Relaxed structures from a DFT study of Si substituting for Al at the Σ5 (310)[001] symmetric tilt grain boundary in CsCl-type RuAl

They can include metastable forms and reference structures, such as a clean host or a free molecule. Learned potentials proposed many of the starting structures, and made any amorphous part.

A periodic cell (Al77Ru78Si), relaxed in r2SCAN with the first 24 atoms held:
156
Lattice="8.9491 0 0 0 9.4332 0 0 0 25.0331" pbc="T T T"
Ru 1.492 8.683 0.612
Ru 4.475 8.683 0.612
Ru 7.458 8.683 0.612
Al 0 4.099 0.861
Al 2.983 4.099 0.861
Al 5.966 4.099 0.861
Ru 1.492 5.923 1.692
Ru 4.475 5.923 1.692
Ru 7.458 5.923 1.692
Al 0 0.98 1.961
Al 2.983 0.98 1.961
Al 5.966 0.98 1.961
Al 0 8.631 23.527
Al 2.983 8.631 23.527
Al 5.966 8.631 23.527
Ru 1.492 3.82 23.87
Ru 4.475 3.82 23.87
Ru 7.458 3.82 23.87
Al 0 1.786 24.472
Al 2.983 1.786 24.472
Al 5.966 1.786 24.472
Ru 0 6.539 24.729
Ru 2.983 6.539 24.729
Ru 5.966 6.539 24.729
Ru 1.492 2.961 2.546
Ru 4.475 2.96 2.543
Ru 7.457 2.961 2.546
Al 0 7.751 2.634
Al 2.984 7.75 2.634
Al 5.965 7.75 2.634
Al 0 4.811 3.623
Al 2.985 4.812 3.624
Al 5.965 4.812 3.624
Ru 1.492 0.104 3.687
Ru 4.475 0.103 3.689
Ru 7.458 0.104 3.687
Al 0.001 2.035 4.538
Al 2.987 2.035 4.538
Al 5.964 2.034 4.538
Ru 1.493 6.721 4.489
Ru 4.474 6.72 4.494
Ru 7.455 6.721 4.489
Ru 1.494 3.875 5.493
Ru 4.475 3.879 5.494
Ru 7.456 3.875 5.493
Al 0 8.555 5.551
Al 2.976 8.555 5.554
Al 5.974 8.555 5.553
Al 0.001 5.782 6.345
Ru 1.494 1.047 6.428
Ru 4.476 1.046 6.431
Ru 7.458 1.048 6.429
Al 2.975 5.797 6.379
Al 5.976 5.797 6.379
Al 0.002 2.911 7.391
Al 2.978 2.898 7.393
Al 5.974 2.897 7.393
Ru 1.463 7.613 7.435
Ru 4.476 7.631 7.4
Ru 7.488 7.613 7.435
Ru 4.476 4.819 8.237
Al 2.982 0.111 8.296
Al 5.971 0.111 8.296
Al 0.002 0.151 8.284
Ru 1.469 4.869 8.274
Ru 7.484 4.868 8.274
Ru 1.494 1.987 9.347
Ru 7.46 1.987 9.347
Si 0.001 6.608 9.28
Al 3.021 6.613 9.29
Al 5.931 6.613 9.29
Ru 4.477 1.983 9.352
Al 0.002 3.934 10.024
Al 2.985 3.948 10.012
Al 5.968 3.948 10.012
Ru 1.467 8.444 10.158
Ru 7.486 8.444 10.158
Ru 4.477 8.491 10.185
Al 0.003 0.796 10.999
Al 2.97 0.798 11.003
Al 5.984 0.798 11.003
Ru 1.475 5.649 11.291
Ru 4.476 5.618 11.345
Ru 7.478 5.649 11.291
Al 0.002 7.67 11.985
Al 2.981 7.656 11.952
Al 5.972 7.656 11.951
Ru 0 2.885 12.213
Ru 2.977 2.892 12.207
Ru 5.972 2.892 12.207
Ru 1.492 0.734 13.127
Ru 4.477 0.748 13.117
Ru 7.463 0.733 13.127
Al 0.002 5.329 13.353
Al 2.962 5.331 13.357
Al 5.991 5.331 13.357
Ru 1.489 3.501 14.214
Ru 4.476 3.511 14.202
Ru 7.462 3.501 14.214
Al 0.002 8.447 14.49
Al 2.985 8.444 14.474
Al 5.967 8.445 14.474
Ru 4.477 6.465 15.039
Al 2.987 1.677 15.143
Al 5.965 1.677 15.143
Ru 1.49 6.467 15.059
Ru 7.463 6.467 15.059
Al 0.002 1.672 15.151
Al 0.002 4.62 16.136
Al 2.985 4.621 16.133
Al 5.967 4.621 16.133
Ru 1.497 9.325 16.205
Ru 4.477 9.325 16.199
Ru 7.456 9.325 16.205
Ru 1.494 2.712 17.002
Ru 4.476 2.713 16.998
Ru 7.458 2.712 17.002
Al 2.987 7.393 17.048
Al 5.965 7.393 17.048
Al 0.002 7.395 17.056
Ru 1.494 5.555 18.005
Ru 4.476 5.555 18.002
Ru 7.458 5.555 18.005
Al 0.001 0.877 18.065
Al 2.987 0.878 18.064
Al 5.965 0.878 18.064
Al 0.001 3.634 18.885
Al 2.985 3.634 18.885
Al 5.966 3.634 18.885
Ru 1.493 8.387 18.943
Ru 4.475 8.387 18.942
Ru 7.457 8.387 18.943
Ru 1.492 1.806 19.926
Ru 4.475 1.806 19.926
Ru 7.458 1.806 19.926
Al 0.001 6.54 19.906
Al 2.984 6.54 19.906
Al 5.966 6.54 19.906
Ru 1.492 4.606 20.757
Ru 4.475 4.606 20.757
Ru 7.458 4.606 20.757
Al 0 9.315 20.815
Al 2.984 9.315 20.815
Al 5.966 9.315 20.815
Al 0 2.825 21.816
Al 2.983 2.825 21.816
Al 5.966 2.825 21.816
Ru 1.492 7.448 21.867
Ru 4.475 7.447 21.867
Ru 7.458 7.448 21.867
Al 0 5.486 22.53
Al 2.983 5.486 22.53
Al 5.966 5.486 22.53
Ru 1.492 0.952 22.698
Ru 4.475 0.953 22.698
Ru 7.458 0.952 22.698

A periodic cell (Al77Ru78Si), relaxed in r2SCAN with the first 24 atoms held:
156
Lattice="8.9491 0 0 0 9.4332 0 0 0 25.0331" pbc="T T T"
Ru 1.492 8.683 0.612
Ru 4.475 8.683 0.612
Ru 7.458 8.683 0.612
Al 0 4.099 0.861
Al 2.983 4.099 0.861
Al 5.966 4.099 0.861
Ru 1.492 5.923 1.692
Ru 4.475 5.923 1.692
Ru 7.458 5.923 1.692
Al 0 0.98 1.961
Al 2.983 0.98 1.961
Al 5.966 0.98 1.961
Al 0 8.631 23.527
Al 2.983 8.631 23.527
Al 5.966 8.631 23.527
Ru 1.492 3.82 23.87
Ru 4.475 3.82 23.87
Ru 7.458 3.82 23.87
Al 0 1.786 24.472
Al 2.983 1.786 24.472
Al 5.966 1.786 24.472
Ru 0 6.539 24.729
Ru 2.983 6.539 24.729
Ru 5.966 6.539 24.729
Ru 1.492 2.959 2.543
Ru 4.475 2.959 2.543
Ru 7.458 2.959 2.543
Al 0 7.75 2.632
Al 2.983 7.75 2.632
Al 5.966 7.75 2.632
Al 0 4.809 3.622
Al 2.983 4.808 3.622
Al 5.967 4.808 3.622
Ru 1.491 0.102 3.684
Ru 4.475 0.103 3.684
Ru 7.458 0.102 3.685
Al 0.001 2.03 4.538
Al 2.982 2.03 4.538
Al 5.969 2.03 4.538
Ru 1.492 6.716 4.487
Ru 4.475 6.715 4.484
Ru 7.458 6.716 4.486
Ru 1.492 3.871 5.488
Ru 4.475 3.871 5.488
Ru 7.459 3.871 5.488
Al 0.001 8.552 5.546
Al 2.986 8.553 5.542
Al 5.965 8.553 5.542
Ru 1.491 1.039 6.431
Ru 4.476 1.041 6.426
Ru 7.461 1.039 6.431
Al 0.001 5.796 6.369
Al 2.984 5.793 6.367
Al 5.967 5.794 6.367
Al 0.002 2.883 7.393
Al 2.984 2.882 7.39
Al 5.968 2.882 7.39
Ru 1.5 7.631 7.404
Ru 4.476 7.623 7.404
Ru 7.452 7.631 7.404
Ru 1.496 4.815 8.237
Ru 4.477 4.82 8.235
Ru 7.457 4.815 8.237
Al 0.002 0.106 8.309
Al 2.986 0.116 8.296
Al 5.968 0.116 8.296
Al 0.002 6.603 9.223
Ru 4.477 1.977 9.35
Al 2.988 6.608 9.285
Al 5.965 6.608 9.286
Ru 1.49 1.971 9.359
Ru 7.465 1.971 9.359
Al 0.002 3.945 10.011
Al 2.986 3.935 10.002
Al 5.968 3.935 10.002
Ru 1.483 8.463 10.222
Ru 4.477 8.485 10.176
Ru 7.47 8.463 10.222
Al 0.003 0.801 11.049
Al 2.986 0.809 11.021
Al 5.969 0.809 11.021
Ru 1.487 5.638 11.339
Ru 4.477 5.6 11.338
Ru 7.466 5.638 11.339
Si 0.002 7.512 11.758
Al 3.023 7.645 11.964
Al 5.931 7.646 11.964
Ru 0 2.917 12.22
Ru 2.988 2.914 12.213
Ru 5.963 2.915 12.213
Ru 4.478 0.766 13.137
Ru 1.505 0.81 13.153
Ru 7.449 0.811 13.153
Al 0.002 5.404 13.403
Al 2.981 5.358 13.389
Al 5.972 5.358 13.389
Ru 1.489 3.537 14.214
Ru 4.476 3.529 14.216
Ru 7.463 3.538 14.214
Al 0.002 8.408 14.365
Al 2.984 8.454 14.474
Al 5.97 8.454 14.474
Al 0.002 1.69 15.148
Ru 1.504 6.474 15.112
Ru 4.477 6.482 15.085
Ru 7.45 6.475 15.111
Al 2.983 1.696 15.158
Al 5.97 1.696 15.158
Al 0.002 4.626 16.153
Al 2.99 4.623 16.153
Al 5.963 4.623 16.153
Ru 1.478 9.325 16.172
Ru 4.477 9.336 16.198
Ru 7.476 9.325 16.172
Ru 1.492 2.719 17.008
Ru 4.476 2.716 17.012
Ru 7.462 2.718 17.008
Al 0.002 7.412 17.059
Al 2.986 7.417 17.069
Al 5.967 7.417 17.069
Ru 1.494 5.562 18.021
Ru 4.476 5.564 18.018
Ru 7.459 5.562 18.021
Al 0.002 0.874 18.053
Al 2.975 0.873 18.052
Al 5.978 0.873 18.052
Al 0.001 3.638 18.892
Al 2.984 3.638 18.892
Al 5.967 3.638 18.892
Ru 1.491 8.393 18.95
Ru 7.46 8.393 18.949
Ru 4.476 8.397 18.952
Ru 1.491 1.807 19.923
Ru 4.475 1.805 19.921
Ru 7.459 1.807 19.923
Al 0.001 6.544 19.915
Al 2.985 6.546 19.915
Al 5.966 6.546 19.914
Ru 1.492 4.607 20.763
Ru 4.475 4.608 20.761
Ru 7.458 4.607 20.762
Al 0.001 9.319 20.819
Al 2.982 9.32 20.82
Al 5.968 9.32 20.819
Al 0.001 2.825 21.816
Al 2.984 2.824 21.814
Al 5.966 2.824 21.814
Ru 1.492 7.449 21.871
Ru 4.475 7.449 21.871
Ru 7.458 7.449 21.871
Al 0 5.487 22.533
Al 2.984 5.487 22.533
Al 5.966 5.487 22.533
Ru 1.492 0.953 22.699
Ru 4.475 0.953 22.7
Ru 7.458 0.953 22.7

A slab (Al77Ru78Si, net moment 4.2 μB), relaxed in r2SCAN with the first 24 atoms held:
156
Lattice="8.9491 0 0 0 9.4332 0 0 0 37.64" pbc="T T F"
Al 0.002 8.624 17.707
Al 2.985 8.624 17.707
Al 5.968 8.624 17.707
Ru 1.493 3.805 18.046
Ru 4.476 3.805 18.046
Ru 7.459 3.805 18.046
Al 0.002 1.776 18.647
Al 2.985 1.776 18.647
Al 5.968 1.776 18.647
Ru 0.002 6.536 18.913
Ru 2.985 6.536 18.913
Ru 5.968 6.536 18.913
Ru 1.493 8.679 19.827
Ru 4.476 8.679 19.827
Ru 7.459 8.679 19.827
Al 0.002 4.094 20.071
Al 2.985 4.094 20.071
Al 5.968 4.094 20.071
Ru 1.493 5.921 20.908
Ru 4.476 5.921 20.908
Ru 7.459 5.921 20.908
Al 0.002 0.979 21.171
Al 2.985 0.979 21.171
Al 5.968 0.979 21.171
Ru 0.005 2.754 6.496
Ru 2.987 2.753 6.495
Ru 5.97 2.754 6.496
Ru 1.496 0.965 7.484
Ru 4.479 0.965 7.484
Ru 7.462 0.965 7.484
Al 0.003 5.383 7.597
Al 2.986 5.383 7.596
Al 5.969 5.383 7.597
Ru 1.495 3.551 8.397
Ru 4.477 3.551 8.397
Ru 7.461 3.551 8.397
Al 0.003 8.407 8.424
Al 2.986 8.408 8.424
Al 5.969 8.407 8.424
Ru 1.495 6.485 9.228
Ru 4.478 6.485 9.228
Ru 7.461 6.485 9.228
Al 0.003 1.7 9.443
Al 2.986 1.7 9.443
Al 5.969 1.701 9.443
Al 0.003 4.644 10.338
Al 2.986 4.644 10.338
Al 5.969 4.644 10.338
Ru 1.495 9.274 10.315
Ru 4.478 9.274 10.314
Ru 7.461 9.274 10.314
Ru 1.494 2.732 11.223
Ru 4.477 2.732 11.223
Ru 7.46 2.732 11.223
Al 0.003 7.4 11.211
Al 2.986 7.4 11.212
Al 5.969 7.4 11.211
Al 0.003 0.842 12.195
Al 2.986 0.841 12.195
Al 5.969 0.842 12.195
Ru 1.494 5.555 12.201
Ru 4.477 5.555 12.201
Ru 7.46 5.555 12.201
Al 0.002 3.637 13.101
Al 2.985 3.637 13.101
Al 5.968 3.637 13.101
Ru 1.494 8.379 13.116
Ru 4.477 8.379 13.116
Ru 7.46 8.379 13.116
Ru 1.494 1.782 14.085
Ru 4.477 1.782 14.085
Ru 7.46 1.782 14.085
Al 0.002 6.535 14.093
Al 2.985 6.535 14.093
Al 5.968 6.535 14.093
Ru 1.493 4.601 14.955
Ru 4.476 4.601 14.955
Ru 7.459 4.601 14.955
Al 0.002 9.305 14.993
Al 2.985 9.305 14.993
Al 5.968 9.305 14.993
Al 0.002 2.809 15.983
Al 2.985 2.809 15.983
Al 5.968 2.809 15.983
Ru 1.493 7.439 16.049
Ru 4.476 7.439 16.049
Ru 7.459 7.439 16.049
Al 0.002 5.479 16.721
Al 2.985 5.479 16.721
Al 5.968 5.479 16.721
Ru 1.494 0.942 16.872
Ru 4.477 0.942 16.872
Ru 7.46 0.942 16.872
Ru 1.494 2.959 21.755
Ru 4.476 2.958 21.755
Ru 7.459 2.959 21.755
Al 0.002 7.746 21.857
Al 2.983 7.745 21.857
Al 5.969 7.745 21.857
Al 0.002 4.815 22.831
Al 2.986 4.816 22.83
Al 5.967 4.815 22.83
Ru 1.493 0.106 22.899
Ru 4.476 0.103 22.895
Ru 7.459 0.106 22.899
Ru 1.491 6.716 23.717
Ru 4.476 6.716 23.715
Ru 7.46 6.716 23.717
Al 0.002 2.025 23.755
Al 2.985 2.022 23.754
Al 5.968 2.022 23.754
Ru 1.496 3.869 24.69
Ru 4.476 3.867 24.693
Ru 7.457 3.869 24.691
Al 0.002 8.561 24.756
Al 2.986 8.56 24.753
Al 5.967 8.561 24.753
Al 0.003 5.779 25.602
Al 2.986 5.786 25.595
Al 5.969 5.787 25.595
Ru 1.494 1.04 25.663
Ru 4.477 1.039 25.654
Ru 7.46 1.04 25.663
Al 0.003 2.901 26.568
Al 2.979 2.902 26.594
Al 5.976 2.902 26.594
Ru 1.496 7.638 26.61
Ru 4.477 7.638 26.613
Ru 7.459 7.638 26.61
Ru 4.478 4.803 27.44
Al 2.978 0.09 27.545
Al 5.977 0.09 27.544
Ru 1.486 4.794 27.464
Ru 7.469 4.795 27.464
Al 0.004 0.104 27.551
Al 0.003 6.667 28.437
Ru 4.478 1.987 28.535
Al 2.987 6.636 28.459
Al 5.968 6.637 28.459
Ru 1.465 2.065 28.614
Ru 7.491 2.064 28.612
Si 0.002 3.952 29.199
Al 3.038 3.885 29.322
Al 5.918 3.884 29.321
Ru 1.494 8.542 29.497
Ru 4.478 8.541 29.497
Ru 7.463 8.541 29.497
Al 0.003 0.907 30.208
Al 2.989 0.933 30.175
Al 5.966 0.933 30.174
Ru 1.464 5.586 30.289
Ru 7.492 5.587 30.289
Ru 4.479 5.662 30.345
Al 0.003 7.385 31.12
Al 2.963 7.399 31.125
Al 5.991 7.401 31.124

A slab (Al77Ru78Si, net moment 1.9 μB), relaxed in r2SCAN with the first 24 atoms held:
156
Lattice="8.9491 0 0 0 9.4332 0 0 0 37.64" pbc="T T F"
Al 0.002 8.624 17.707
Al 2.985 8.624 17.707
Al 5.968 8.624 17.707
Ru 1.493 3.805 18.046
Ru 4.476 3.805 18.046
Ru 7.459 3.805 18.046
Al 0.002 1.776 18.647
Al 2.985 1.776 18.647
Al 5.968 1.776 18.647
Ru 0.002 6.536 18.913
Ru 2.985 6.536 18.913
Ru 5.968 6.536 18.913
Ru 1.493 8.679 19.827
Ru 4.476 8.679 19.827
Ru 7.459 8.679 19.827
Al 0.002 4.094 20.071
Al 2.985 4.094 20.071
Al 5.968 4.094 20.071
Ru 1.493 5.921 20.908
Ru 4.476 5.921 20.908
Ru 7.459 5.921 20.908
Al 0.002 0.979 21.171
Al 2.985 0.979 21.171
Al 5.968 0.979 21.171
Ru 2.98 2.728 6.521
Ru 5.975 2.727 6.521
Ru 0.004 2.789 6.471
Ru 4.478 0.944 7.476
Ru 1.43 0.98 7.558
Ru 7.527 0.98 7.558
Al 0.002 5.38 7.613
Al 2.966 5.384 7.618
Al 5.987 5.384 7.619
Ru 1.464 3.535 8.43
Ru 7.489 3.536 8.429
Ru 4.476 3.566 8.386
Al 0.003 8.375 8.411
Al 2.973 8.413 8.441
Al 5.981 8.413 8.44
Ru 1.494 6.491 9.241
Ru 4.477 6.491 9.232
Ru 7.461 6.491 9.241
Al 3.016 1.702 9.439
Al 5.939 1.702 9.439
Si 0.002 1.688 9.473
Al 2.985 4.641 10.345
Al 5.969 4.64 10.345
Ru 1.467 9.314 10.303
Ru 4.477 9.272 10.324
Ru 7.487 9.314 10.303
Al 0.002 4.675 10.353
Ru 1.464 2.712 11.185
Ru 4.477 2.734 11.226
Ru 7.49 2.712 11.184
Al 0.002 7.414 11.22
Al 2.979 7.407 11.215
Al 5.975 7.407 11.215
Al 0.002 0.831 12.228
Al 2.979 0.845 12.192
Al 5.974 0.845 12.192
Ru 1.495 5.555 12.204
Ru 4.477 5.558 12.202
Ru 7.458 5.554 12.204
Al 0.002 3.633 13.092
Al 2.979 3.636 13.093
Al 5.974 3.635 13.093
Ru 1.496 8.377 13.119
Ru 4.476 8.383 13.116
Ru 7.457 8.377 13.119
Ru 1.496 1.786 14.086
Ru 4.476 1.785 14.081
Ru 7.457 1.786 14.085
Al 0.002 6.535 14.095
Al 2.988 6.536 14.095
Al 5.965 6.536 14.095
Ru 1.492 4.6 14.954
Ru 4.476 4.6 14.952
Ru 7.459 4.6 14.954
Al 0.002 9.307 14.993
Al 2.986 9.308 14.993
Al 5.967 9.307 14.993
Al 0.002 2.809 15.983
Al 2.986 2.809 15.984
Al 5.967 2.809 15.984
Ru 1.494 7.44 16.049
Ru 4.476 7.439 16.05
Ru 7.459 7.44 16.049
Al 0.002 5.479 16.72
Al 2.984 5.478 16.72
Al 5.968 5.478 16.72
Ru 1.494 0.942 16.872
Ru 4.476 0.942 16.873
Ru 7.46 0.942 16.873
Ru 1.494 2.96 21.758
Ru 4.476 2.96 21.758
Ru 7.459 2.96 21.758
Al 0.002 7.744 21.859
Al 2.984 7.744 21.859
Al 5.968 7.744 21.859
Al 0.002 4.818 22.831
Al 2.985 4.818 22.831
Al 5.968 4.818 22.831
Ru 1.493 0.104 22.896
Ru 4.476 0.104 22.896
Ru 7.459 0.104 22.896
Ru 1.493 6.716 23.721
Ru 4.476 6.716 23.721
Ru 7.459 6.716 23.721
Al 0.002 2.025 23.753
Al 2.985 2.025 23.753
Al 5.968 2.025 23.753
Ru 1.494 3.871 24.693
Ru 4.477 3.871 24.693
Ru 7.46 3.871 24.693
Al 0.002 8.561 24.753
Al 2.985 8.561 24.753
Al 5.968 8.561 24.753
Al 0.003 5.782 25.607
Al 2.986 5.782 25.607
Al 5.969 5.782 25.607
Ru 1.494 1.042 25.653
Ru 4.477 1.042 25.653
Ru 7.46 1.042 25.653
Al 0.003 2.914 26.589
Al 2.986 2.914 26.589
Al 5.969 2.914 26.589
Ru 1.494 7.639 26.611
Ru 4.477 7.639 26.611
Ru 7.46 7.639 26.611
Al 0.004 0.091 27.541
Al 2.987 0.091 27.541
Al 5.97 0.091 27.541
Ru 1.495 4.809 27.464
Ru 4.478 4.809 27.464
Ru 7.461 4.809 27.464
Ru 1.496 2.013 28.548
Ru 4.479 2.013 28.548
Ru 7.462 2.013 28.548
Al 0.003 6.652 28.464
Al 2.986 6.653 28.464
Al 5.969 6.653 28.464
Al 0.004 3.894 29.334
Al 2.987 3.894 29.334
Al 5.97 3.894 29.334
Ru 1.496 8.554 29.495
Ru 4.479 8.554 29.495
Ru 7.462 8.554 29.495
Al 0.003 0.944 30.169
Al 2.986 0.944 30.169
Al 5.97 0.944 30.169
Ru 1.496 5.667 30.341
Ru 4.479 5.667 30.341
Ru 7.462 5.667 30.341
Al 0.003 7.44 31.14
Al 2.986 7.44 31.14
Al 5.969 7.44 31.14

A slab (Al77Ru78Si, net moment 4.2 μB), relaxed in r2SCAN with the first 24 atoms held:
156
Lattice="8.9491 0 0 0 9.4332 0 0 0 37.64" pbc="T T F"
Al 0.002 8.624 17.707
Al 2.985 8.624 17.707
Al 5.968 8.624 17.707
Ru 1.493 3.805 18.046
Ru 4.476 3.805 18.046
Ru 7.459 3.805 18.046
Al 0.002 1.776 18.647
Al 2.985 1.776 18.647
Al 5.968 1.776 18.647
Ru 0.002 6.536 18.913
Ru 2.985 6.536 18.913
Ru 5.968 6.536 18.913
Ru 1.493 8.679 19.827
Ru 4.476 8.679 19.827
Ru 7.459 8.679 19.827
Al 0.002 4.094 20.071
Al 2.985 4.094 20.071
Al 5.968 4.094 20.071
Ru 1.493 5.921 20.908
Ru 4.476 5.921 20.908
Ru 7.459 5.921 20.908
Al 0.002 0.979 21.171
Al 2.985 0.979 21.171
Al 5.968 0.979 21.171
Ru 0.002 2.755 6.496
Ru 2.987 2.754 6.496
Ru 5.971 2.755 6.495
Ru 1.494 0.966 7.483
Ru 4.48 0.966 7.483
Ru 7.461 0.965 7.484
Al 0.002 5.384 7.597
Al 2.985 5.383 7.596
Al 5.968 5.384 7.597
Ru 1.493 3.552 8.397
Ru 4.478 3.552 8.397
Ru 7.46 3.553 8.398
Al 0.002 8.408 8.424
Al 2.985 8.409 8.424
Al 5.968 8.408 8.424
Ru 1.494 6.486 9.228
Ru 4.477 6.486 9.228
Ru 7.46 6.486 9.229
Al 0.002 1.701 9.443
Al 2.985 1.701 9.442
Al 5.968 1.701 9.444
Al 0.002 4.644 10.338
Al 2.985 4.644 10.338
Al 5.968 4.644 10.339
Ru 1.494 9.275 10.314
Ru 4.477 9.275 10.314
Ru 7.46 9.275 10.315
Ru 1.494 2.733 11.223
Ru 4.476 2.733 11.223
Ru 7.46 2.733 11.223
Al 0.002 7.4 11.211
Al 2.985 7.4 11.211
Al 5.968 7.4 11.211
Al 0.002 0.842 12.195
Al 2.985 0.842 12.195
Al 5.968 0.842 12.195
Ru 1.493 5.556 12.201
Ru 4.476 5.556 12.201
Ru 7.459 5.556 12.201
Al 0.002 3.638 13.101
Al 2.985 3.638 13.101
Al 5.968 3.638 13.101
Ru 1.493 8.379 13.116
Ru 4.476 8.379 13.116
Ru 7.459 8.379 13.116
Ru 1.493 1.782 14.085
Ru 4.476 1.782 14.085
Ru 7.459 1.782 14.085
Al 0.002 6.535 14.093
Al 2.985 6.535 14.093
Al 5.968 6.535 14.093
Ru 1.493 4.602 14.955
Ru 4.476 4.602 14.955
Ru 7.459 4.602 14.955
Al 0.002 9.305 14.993
Al 2.985 9.305 14.993
Al 5.968 9.305 14.993
Al 0.002 2.809 15.983
Al 2.985 2.809 15.983
Al 5.968 2.809 15.983
Ru 1.493 7.44 16.048
Ru 4.476 7.44 16.049
Ru 7.459 7.44 16.048
Al 0.001 5.479 16.721
Al 2.984 5.479 16.721
Al 5.968 5.479 16.721
Ru 1.493 0.942 16.872
Ru 4.476 0.942 16.872
Ru 7.46 0.942 16.872
Ru 1.493 2.96 21.758
Ru 4.476 2.96 21.757
Ru 7.46 2.96 21.757
Al 0.002 7.743 21.859
Al 2.985 7.743 21.859
Al 5.968 7.743 21.86
Al 0.002 4.819 22.831
Al 2.984 4.818 22.831
Al 5.968 4.819 22.831
Ru 1.493 0.103 22.896
Ru 4.476 0.104 22.896
Ru 7.459 0.104 22.896
Ru 1.492 6.716 23.722
Ru 4.476 6.715 23.721
Ru 7.46 6.716 23.722
Al 0.002 2.025 23.752
Al 2.984 2.026 23.751
Al 5.97 2.026 23.751
Ru 1.493 3.872 24.692
Ru 4.477 3.871 24.691
Ru 7.46 3.872 24.692
Al 0.002 8.561 24.755
Al 2.986 8.562 24.753
Al 5.967 8.561 24.753
Ru 4.478 1.045 25.648
Al 0.003 5.782 25.61
Al 2.984 5.781 25.607
Al 5.971 5.781 25.607
Ru 1.494 1.042 25.652
Ru 7.461 1.042 25.652
Al 0.003 2.914 26.59
Al 2.986 2.913 26.588
Al 5.969 2.913 26.588
Ru 1.498 7.644 26.614
Ru 4.478 7.637 26.612
Ru 7.456 7.644 26.614
Al 0.004 0.091 27.542
Al 2.99 0.094 27.535
Al 5.967 0.094 27.535
Ru 1.498 4.805 27.469
Ru 4.478 4.809 27.462
Ru 7.458 4.804 27.469
Al 0.003 6.641 28.422
Ru 1.496 2.007 28.547
Ru 4.478 2.009 28.547
Ru 7.461 2.008 28.548
Al 2.988 6.652 28.465
Al 5.968 6.652 28.465
Al 0.004 3.896 29.344
Al 2.991 3.892 29.333
Al 5.964 3.892 29.333
Ru 1.478 8.549 29.526
Ru 7.478 8.549 29.528
Ru 4.479 8.563 29.487
Al 2.984 0.949 30.172
Al 5.971 0.95 30.172
Al 0.004 0.974 30.172
Ru 1.489 5.693 30.35
Ru 4.478 5.667 30.344
Ru 7.469 5.692 30.349
Si 0.003 7.369 30.965
Al 3.017 7.45 31.142
Al 5.939 7.448 31.142
